Relaxed surfaces of Zr2Ir (Fd-3m)

Miller indices refer to the conventional cell with roughly a = 12.4 Å. A slab's termination, or an adsorbate's site, needn't be the most stable one. Unless it was free, the lattice is the bulk crystal's, which may come from another functional.

A (221) slab (40 Ir and 80 Zr atoms), relaxed in r2SCAN with the first 54 atoms held:
120
Lattice="8.8385 0 0 0 26.5155 0 0 0 26.5039" pbc="T T F"
Zr 4.974 3.498 11.166
Zr 8.283 3.498 11.166
Zr 2.21 5.156 11.169
Zr 4.974 6.814 11.171
Zr 8.283 6.814 11.171
Zr 2.21 18.414 11.169
Ir 4.881 24.735 11.277
Ir 8.377 24.735 11.277
Zr 2.21 24.309 11.428
Ir 2.21 15.621 11.667
Ir 6.629 15.006 11.884
Zr 6.629 9.572 11.951
Zr 0.555 0.552 12.208
Zr 3.864 0.552 12.208
Zr 4.974 17.125 12.213
Zr 8.283 17.125 12.213
Zr 0 22.096 12.21
Zr 4.419 22.096 12.21
Ir 2.21 2.671 12.537
Zr 2.21 8.105 12.469
Ir 6.629 2.056 12.754
Zr 6.629 19.883 12.993
Ir 0.461 19.458 13.143
Ir 3.958 19.458 13.143
Zr 0.555 10.863 13.249
Zr 3.864 10.863 13.249
Zr 6.629 12.521 13.252
Zr 0.555 14.179 13.254
Zr 3.864 14.179 13.254
Zr 6.629 25.779 13.252
Ir 0.461 5.585 13.361
Ir 3.958 5.585 13.361
Zr 6.629 5.159 13.511
Ir 6.629 22.987 13.75
Zr 2.21 16.937 14.034
Ir 2.21 22.371 13.967
Zr 0 2.946 14.294
Zr 4.419 2.946 14.294
Zr 4.974 7.917 14.291
Zr 8.283 7.917 14.291
Zr 0.555 24.491 14.296
Zr 3.864 24.491 14.296
Ir 6.629 10.036 14.62
Zr 6.629 15.471 14.553
Ir 2.21 9.421 14.837
Zr 2.21 0.733 15.076
Ir 4.881 0.308 15.226
Ir 8.377 0.308 15.226
Zr 2.21 6.629 15.335
Zr 4.974 18.229 15.333
Zr 8.283 18.229 15.333
Zr 2.21 19.887 15.335
Zr 4.974 21.545 15.338
Zr 8.283 21.545 15.338
Ir 2.21 1.081 7.679
Ir 6.629 0.304 7.953
Zr 4.933 2.399 8.084
Zr 8.325 2.399 8.084
Zr 0.035 7.326 8.164
Zr 4.385 7.326 8.164
Zr 2.21 19.331 8.402
Zr 6.629 5.062 8.904
Ir 0.425 4.834 9.116
Ir 3.994 4.834 9.116
Zr 0.583 26.025 9.075
Zr 3.836 26.025 9.075
Zr 6.629 11.071 9.197
Zr 0.436 22.655 9.187
Zr 3.983 22.655 9.187
Zr 6.629 17.121 9.279
Zr 6.629 24.331 9.323
Ir 6.629 8.311 9.423
Ir 0.423 17.34 9.552
Ir 3.996 17.34 9.552
Zr 2.21 2.308 9.844
Ir 2.21 7.597 9.751
Zr 5.013 19.716 10.119
Zr 8.245 19.716 10.119
Zr 0.565 9.733 10.171
Zr 3.854 9.733 10.171
Zr 4.52 14.696 10.211
Zr 8.738 14.696 10.211
Ir 2.21 21.172 10.275
Zr 6.629 0.801 10.408
Ir 6.629 21.832 10.422
Ir 4.916 12.036 11.032
Ir 8.341 12.036 11.032
Zr 2.21 12.462 10.954
Ir 4.87 12.97 15.464
Ir 8.388 12.97 15.464
Zr 2.21 12.639 15.583
Ir 6.629 3.198 16.103
Zr 6.629 24.251 16.075
Ir 2.21 3.876 16.261
Zr 4.485 10.328 16.297
Zr 8.773 10.328 16.297
Zr 5.012 5.319 16.381
Zr 8.246 5.319 16.381
Zr 0.54 15.377 16.359
Zr 3.879 15.377 16.359
Ir 2.21 17.561 16.536
Zr 2.21 22.7 16.697
Ir 6.629 16.585 16.825
Ir 0.427 7.685 16.969
Ir 3.993 7.685 16.969
Zr 6.629 0.713 17.182
Zr 6.629 7.909 17.223
Zr 6.629 13.799 17.206
Zr 0.438 2.371 17.317
Zr 3.981 2.371 17.317
Ir 0.501 20.267 17.308
Ir 3.918 20.267 17.308
Zr 0.587 25.518 17.43
Zr 3.832 25.518 17.43
Zr 6.629 19.852 17.59
Zr 2.21 5.759 18.125
Zr 4.961 22.624 18.378
Zr 8.297 22.624 18.378
Ir 6.629 24.723 18.541
Ir 2.21 23.947 18.828

A (511) slab (40 Ir and 80 Zr atoms), relaxed in r2SCAN with the first 48 atoms held:
120
Lattice="8.8385 0 0 -4.4192 22.9631 0 0 0 27.9642" pbc="T T F"
Ir 2.21 4.36 11.668
Zr -0.555 9.039 11.707
Zr 4.974 9.039 11.707
Zr 6.629 1.489 12.003
Ir 0.461 15.22 12.17
Ir 3.958 15.22 12.17
Ir 6.629 4.182 12.296
Zr -2.21 19.773 12.311
Zr -3.864 22.647 12.308
Zr -0.555 22.647 12.308
Zr 0 5.953 12.458
Zr 4.419 5.953 12.458
Zr 2.21 17.435 12.458
Ir 2.21 7.724 12.62
Zr -0.555 12.223 12.607
Zr 4.974 12.223 12.607
Zr -2.21 15.097 12.605
Ir 0.461 19.65 12.745
Ir 3.958 19.65 12.745
Zr 2.21 10.417 12.912
Zr 0.555 2.868 13.209
Zr 3.864 2.868 13.209
Ir 6.629 7.547 13.248
Zr 2.21 21.687 13.661
Ir 2.21 12.865 14.074
Zr -0.555 17.544 14.112
Zr 4.974 17.544 14.112
Zr 6.629 9.994 14.409
Ir 4.881 0.762 14.576
Ir 8.377 0.762 14.576
Zr 2.21 5.315 14.717
Zr 0.555 8.188 14.714
Zr 3.864 8.188 14.714
Ir -2.21 12.687 14.702
Zr 6.629 2.977 14.863
Zr 0 14.458 14.863
Zr 4.419 14.458 14.863
Zr 2.21 0.639 15.01
Ir 2.21 16.229 15.025
Zr -3.864 20.728 15.013
Zr -0.555 20.728 15.013
Ir -0.461 5.192 15.151
Ir 4.881 5.192 15.151
Zr 2.21 18.922 15.318
Zr 0.555 11.373 15.614
Zr 3.864 11.373 15.614
Ir -2.21 16.052 15.653
Zr 6.629 7.229 16.066
Zr 6.629 2.76 7.88
Ir 0.744 2.669 8.319
Ir 3.675 2.669 8.319
Zr 2.21 5.032 9.046
Zr 4.94 0.585 9.343
Zr 8.318 0.585 9.343
Zr 2.21 15.856 9.504
Ir -2.21 19.144 9.773
Zr 6.629 6.706 10.05
Ir 0.369 6.793 10.037
Ir 4.05 6.793 10.037
Zr 2.21 8.842 10.04
Zr 6.629 11.176 10.029
Ir 2.21 18.24 10.001
Zr -0.578 14.073 10.067
Zr 4.997 14.073 10.067
Zr -0.558 3.847 10.199
Zr 4.978 3.847 10.199
Zr 0.272 20.333 10.163
Zr 4.147 20.333 10.163
Ir -2.21 22.072 10.302
Zr 2.21 1.925 10.421
Ir 0.563 11.196 10.528
Ir 3.856 11.196 10.528
Zr -0.506 17.319 10.709
Zr 4.925 17.319 10.709
Ir 2.21 22.066 10.829
Zr 2.21 13.268 11.331
Ir 2.21 21.318 16.442
Zr 0.557 3.077 16.473
Zr 3.862 3.077 16.473
Zr -2.21 18.488 16.863
Ir -0.533 9.254 17.058
Ir 4.952 9.254 17.058
Zr -2.21 11.773 17.117
Zr 2.21 13.778 17.118
Zr 0.561 16.67 17.09
Zr 3.858 16.67 17.09
Zr 4.534 0.02 17.229
Zr 8.724 0.02 17.229
Ir -2.21 21.3 17.259
Zr 0.542 6.324 17.398
Zr 3.878 6.324 17.398
Ir 6.629 1.922 17.548
Zr 2.21 9.164 17.493
Zr 6.629 4.517 17.734
Ir -0.359 13.793 17.653
Ir 4.778 13.793 17.653
Ir 2.21 1.466 17.891
Zr 0.565 19.809 17.936
Zr 3.854 19.809 17.936
Zr -2.21 15.622 18.43
Zr 2.21 4.059 19.002
Ir 6.629 6.806 19.031
Zr 0.5 11.577 19.007
Zr 3.919 11.577 19.007
Ir -0.62 17.811 19.159
Ir 5.039 17.811 19.159
Ir 6.629 10.348 19.272
Zr -0.442 2.444 19.394
Zr 4.861 2.444 19.394
Ir 2.21 6.7 19.506
Zr -2.21 20.019 19.555
Zr -0.202 8.521 19.692
Zr 4.621 8.521 19.692
Zr 2.21 17.649 19.657
Zr 0.598 14.813 19.763
Zr 3.821 14.813 19.763
Ir 2.21 9.753 20.003
Zr -2.21 12.732 20.163
Zr -0.365 5.399 20.277
Zr 4.784 5.399 20.277

A (210) slab (32 Ir and 64 Zr atoms), relaxed in r2SCAN with the first 32 atoms held:
96
Lattice="12.4995 0 0 -6.2498 13.9749 0 0 0 26.1799" pbc="T T F"
Ir 9.701 3.755 11.14
Zr 7.812 8.382 11.341
Ir 6.576 11.326 11.431
Zr 2.347 2.096 11.692
Zr 7.027 2.096 11.692
Ir 0.326 6.842 11.953
Zr 1.562 9.786 12.044
Ir 9.701 0.438 12.245
Zr 0 0 12.391
Zr 7.812 5.242 12.388
Zr 3.125 6.987 12.391
Zr -1.562 8.733 12.395
Ir -3.451 13.537 12.537
Zr 4.687 4.189 12.739
Ir 5.923 7.133 12.829
Zr -0.777 11.879 13.09
Zr 3.902 11.879 13.09
Ir -0.326 2.649 13.351
Zr -1.562 5.593 13.441
Ir -3.451 10.22 13.643
Zr 4.687 1.05 13.785
Zr 9.375 2.795 13.789
Zr 1.562 4.54 13.792
Zr 6.25 9.782 13.789
Ir 3.451 9.345 13.935
Zr 1.562 13.972 14.136
Ir 6.576 2.941 14.226
Zr 0.777 7.686 14.487
Zr 8.597 7.686 14.487
Ir 6.576 12.431 14.748
Zr 1.562 1.401 14.838
Ir 3.451 6.028 15.04
Zr 11.491 0.141 7.588
Ir 5.849 5.871 7.872
Zr 5.03 8.391 8.149
Zr -0.085 12.633 8.153
Zr -1.364 4.085 8.299
Zr 3.051 5.802 8.256
Zr 8.03 7.374 8.365
Ir 2.684 13.157 8.412
Zr 1.663 2.97 8.683
Zr 7.312 10.565 8.881
Ir -2.622 11.958 8.862
Zr 2.332 10.572 9.024
Zr 7.882 4.269 9.232
Ir 0.523 5.62 9.207
Ir 6.779 1.068 9.317
Zr 0.019 8.336 9.478
Zr -4.635 13.553 9.543
Ir -0.256 1.55 9.556
Zr 4.787 3.134 9.612
Ir 2.789 8.026 9.614
Ir -2.788 9.077 9.618
Zr 9.555 1.479 9.738
Zr 4.736 12.49 9.971
Zr 5.484 6.233 10.335
Zr -2.244 6.272 10.301
Ir -0.277 10.941 10.292
Zr -1.613 13.971 10.535
Ir 2.833 4.676 10.705
Zr 1.519 12.988 10.923
Zr 4.722 9.431 11.04
Zr -0.081 3.959 11.122
Zr -3.18 11.226 11.226
Zr -3.18 12.52 14.994
Zr 6.158 5.823 15.08
Zr 11.012 0.33 15.158
Zr 1.614 10.798 15.234
Ir 9.028 5.11 15.504
Zr -1.511 9.838 15.504
Ir -0.414 12.739 15.636
Zr 4.024 3.488 15.893
Zr -0.762 3.561 15.857
Ir 6.125 8.289 16.269
Zr 4.85 11.138 16.319
Ir 9.025 1.839 16.544
Zr 3.36 8.274 16.458
Ir 3.444 0.726 16.589
Zr -1.513 6.63 16.556
Zr 7.898 10.112 16.641
Zr 6.237 1.316 16.727
Ir 6.7 4.001 16.902
Zr 1.635 5.574 16.958
Ir 0.309 8.631 17.016
Zr 2.563 13.242 17.106
Zr -5.158 13.189 17.289
Zr 7.879 6.926 17.545
Ir -2.623 11.579 17.467
Ir 2.527 10.674 17.654
Zr 1.753 2.416 17.808
Zr 9.245 4.048 17.939
Zr 4.929 5.594 17.895
Zr -0.005 11.467 17.913
Zr 11.242 1.449 18.066
Ir -0.421 3.946 18.313
Zr -2.078 9.1 18.423

A (221) slab (40 Ir and 80 Zr atoms), relaxed in r2SCAN with the first 54 atoms held:
120
Lattice="8.8385 0 0 0 26.5155 0 0 0 26.9812" pbc="T T F"
Zr 4.974 2.395 11.41
Zr 8.283 2.395 11.41
Zr 0 7.365 11.407
Zr 4.419 7.365 11.407
Zr 0.555 12.336 11.405
Zr 3.864 12.336 11.405
Ir 2.21 14.456 11.734
Zr 2.21 19.89 11.667
Ir 6.629 13.84 11.951
Zr 6.629 5.152 12.19
Ir 0.461 4.727 12.34
Ir 3.958 4.727 12.34
Zr 6.629 11.048 12.449
Zr 0.555 22.648 12.446
Zr 3.864 22.648 12.446
Zr 6.629 24.306 12.449
Zr 0.555 25.964 12.451
Zr 3.864 25.964 12.451
Ir 0.461 17.369 12.558
Ir 3.958 17.369 12.558
Zr 6.629 16.944 12.708
Ir 6.629 8.256 12.947
Zr 2.21 2.206 13.231
Ir 2.21 7.641 13.164
Zr 0.555 9.76 13.493
Zr 3.864 9.76 13.493
Zr 0 14.731 13.491
Zr 4.419 14.731 13.491
Zr 4.974 19.702 13.488
Zr 8.283 19.702 13.488
Zr 6.629 0.74 13.75
Ir 6.629 21.821 13.817
Ir 2.21 21.206 14.034
Zr 2.21 12.518 14.273
Ir 4.881 12.092 14.423
Ir 8.377 12.092 14.423
Zr 4.974 3.498 14.53
Zr 8.283 3.498 14.53
Zr 2.21 5.156 14.532
Zr 4.974 6.814 14.535
Zr 8.283 6.814 14.535
Zr 2.21 18.414 14.532
Ir 4.881 24.735 14.641
Ir 8.377 24.735 14.641
Zr 2.21 24.309 14.791
Ir 2.21 15.621 15.03
Ir 6.629 15.006 15.248
Zr 6.629 9.572 15.315
Zr 0.555 0.552 15.571
Zr 3.864 0.552 15.571
Zr 4.974 17.125 15.576
Zr 8.283 17.125 15.576
Zr 0 22.096 15.574
Zr 4.419 22.096 15.574
Zr 2.21 4.5 7.641
Zr 0.437 7.827 8.409
Zr 3.982 7.827 8.409
Zr 6.629 2.371 8.484
Zr 6.629 23.074 8.52
Ir 0.504 2.574 8.806
Ir 3.915 2.574 8.806
Ir 6.629 20.492 8.807
Zr 6.629 9.407 8.983
Ir 2.21 19.332 9.228
Zr 4.983 4.916 9.322
Zr 8.275 4.916 9.322
Zr 0.517 21.479 9.375
Zr 3.902 21.479 9.375
Zr 4.498 26.479 9.363
Zr 8.76 26.479 9.363
Ir 2.21 6.398 9.472
Ir 6.629 6.946 9.732
Zr 6.629 12.491 9.8
Zr 2.21 24.263 10.141
Zr 4.965 18.584 10.338
Zr 8.293 18.584 10.338
Ir 4.844 23.888 10.257
Ir 8.413 23.888 10.257
Zr 2.21 9.494 10.478
Zr 4.941 15.232 10.468
Zr 8.317 15.232 10.468
Zr 2.21 3.769 10.553
Ir 4.775 10.009 10.643
Ir 8.483 10.009 10.643
Zr 2.21 16.874 10.624
Ir 2.21 0.813 10.708
Ir 6.629 0.258 11.044
Zr 6.629 21.318 11.174
Zr 2.21 8.013 15.876
Ir 2.21 2.735 15.956
Ir 6.629 2.044 16.289
Zr 6.629 12.578 16.372
Zr 6.629 19.933 16.427
Zr 6.629 25.451 16.438
Zr 0.521 14.297 16.475
Zr 3.898 14.297 16.475
Ir 0.46 19.464 16.476
Ir 3.96 19.464 16.476
Ir 0.45 5.508 16.581
Ir 3.969 5.508 16.581
Zr 0.585 10.853 16.63
Zr 3.834 10.853 16.63
Zr 6.629 5.234 16.775
Zr 2.21 17.533 17.314
Ir 2.21 22.29 17.301
Zr 0.038 2.922 17.624
Zr 4.381 2.922 17.624
Zr 4.942 7.934 17.605
Zr 8.316 7.934 17.605
Zr 0.578 24.412 17.657
Zr 3.841 24.412 17.657
Ir 6.629 10.045 17.758
Ir 6.629 22.741 17.751
Ir 2.21 9.26 18.022
Ir 4.931 0.263 18.117
Ir 8.327 0.263 18.117
Zr 2.21 0.461 18.426
Zr 4.429 21.263 18.451
Zr 8.829 21.263 18.451
Zr 6.629 24.823 19.334
